Relaxed structures from a DFT study of gaseous AlCl(OH2); name: aquachloroaluminium

They can include metastable forms and fragments. An ion may have rearranged or come apart. Learned potentials proposed many of the starting structures.

The neutral form of AlCl(OH2) (1 Al, 1 Cl, 2 H and 1 O atoms, singlet), relaxed in ωB97X-D3(BJ):
5
pbc="F F F"
Al 0.25 -1.663 -0.389
Cl -0.254 -1.252 1.713
O -0.169 0.668 -0.584
H 0.393 1.278 -1.073
H -0.221 0.969 0.333

The cation of AlCl(OH2) (1 Al, 1 Cl, 2 H and 1 O atoms, charge +1, doublet), relaxed in ωB97X-D3(BJ):
5
pbc="F F F"
Al 0.098 -1.254 -0.446
Cl -0.424 -1.784 1.462
O 0.11 0.644 -0.375
H 0.311 1.272 -1.088
H -0.096 1.122 0.447

The anion of AlCl(OH2) (1 Al, 1 Cl, 2 H and 1 O atoms, charge -1, doublet), relaxed in ωB97X-D3(BJ):
5
pbc="F F F"
Al 0.667 -2.065 -0.351
Cl -0.256 -1.186 1.566
O -0.206 1.477 -0.504
H 0.185 0.762 -1.034
H -0.39 1.011 0.323
